Relaxed structures from a DFT study of gaseous CuCp2; name: bis(cyclopentadienyl)copper

They can include metastable forms and fragments. An ion may have rearranged or come apart. Learned potentials proposed many of the starting structures.

The neutral form of CuCp2 (10 C, 1 Cu and 10 H atoms, doublet), relaxed in ωB97X-D3(BJ):
21
pbc="F F F"
Cu -0.001 0 0
C 0.084 1.915 -1.095
C -1.174 1.454 -1.634
C -0.95 0.24 -2.28
C 0.453 -0.082 -2.159
C 1.101 1 -1.494
H 0.245 2.854 -0.564
H -2.135 1.954 -1.507
H -1.703 -0.392 -2.752
H 0.947 -0.952 -2.593
H 2.171 1.098 -1.309
C -0.083 -1.916 1.096
C -1.101 -1.001 1.494
C -0.454 0.081 2.159
C 0.949 -0.239 2.28
C 1.175 -1.453 1.634
H -0.242 -2.855 0.565
H -2.17 -1.101 1.308
H -0.95 0.95 2.593
H 1.702 0.395 2.75
H 2.136 -1.952 1.508

The cation of CuCp2 (10 C, 1 Cu and 10 H atoms, charge +1, singlet), relaxed in ωB97X-D3(BJ):
21
pbc="F F F"
Cu 0.256 -1.437 -0.78
C -0.059 1.23 -0.213
C -1.317 1.241 -1.049
C -1.103 0.635 -2.235
C 0.312 0.201 -2.305
C 0.941 0.547 -1.131
H 0.285 2.26 -0.007
H -2.262 1.664 -0.702
H -1.831 0.49 -3.034
H 0.804 -0.183 -3.204
H 2.018 0.511 -0.946
C -0.015 -1.867 1.401
C -0.878 -0.9 0.94
C -0.243 0.468 1.133
C 1.073 0.127 1.79
C 1.204 -1.208 1.925
H -0.25 -2.929 1.516
H -1.921 -1.056 0.65
H -0.877 1.068 1.811
H 1.809 0.88 2.082
H 2.053 -1.74 2.358

The anion of CuCp2 (10 C, 1 Cu and 10 H atoms, charge -1, singlet), relaxed in ωB97X-D3(BJ):
21
pbc="F F F"
Cu 0.007 -0.061 -0.033
C -0.137 2.178 -1.644
C -0.715 1.341 -2.624
C 0.059 0.165 -2.732
C 1.141 0.261 -1.808
C 1.015 1.524 -1.125
H -0.516 3.151 -1.319
H -1.638 1.548 -3.175
H -0.135 -0.679 -3.398
H 1.998 -0.415 -1.749
H 1.749 1.958 -0.442
C -0.97 -1.582 1.124
C -1.171 -0.303 1.756
C -0.126 -0.126 2.707
C 0.705 -1.267 2.664
C 0.196 -2.164 1.699
H -1.671 -2.079 0.449
H -2.048 0.339 1.637
H 0.014 0.753 3.341
H 1.619 -1.411 3.248
H 0.624 -3.132 1.426
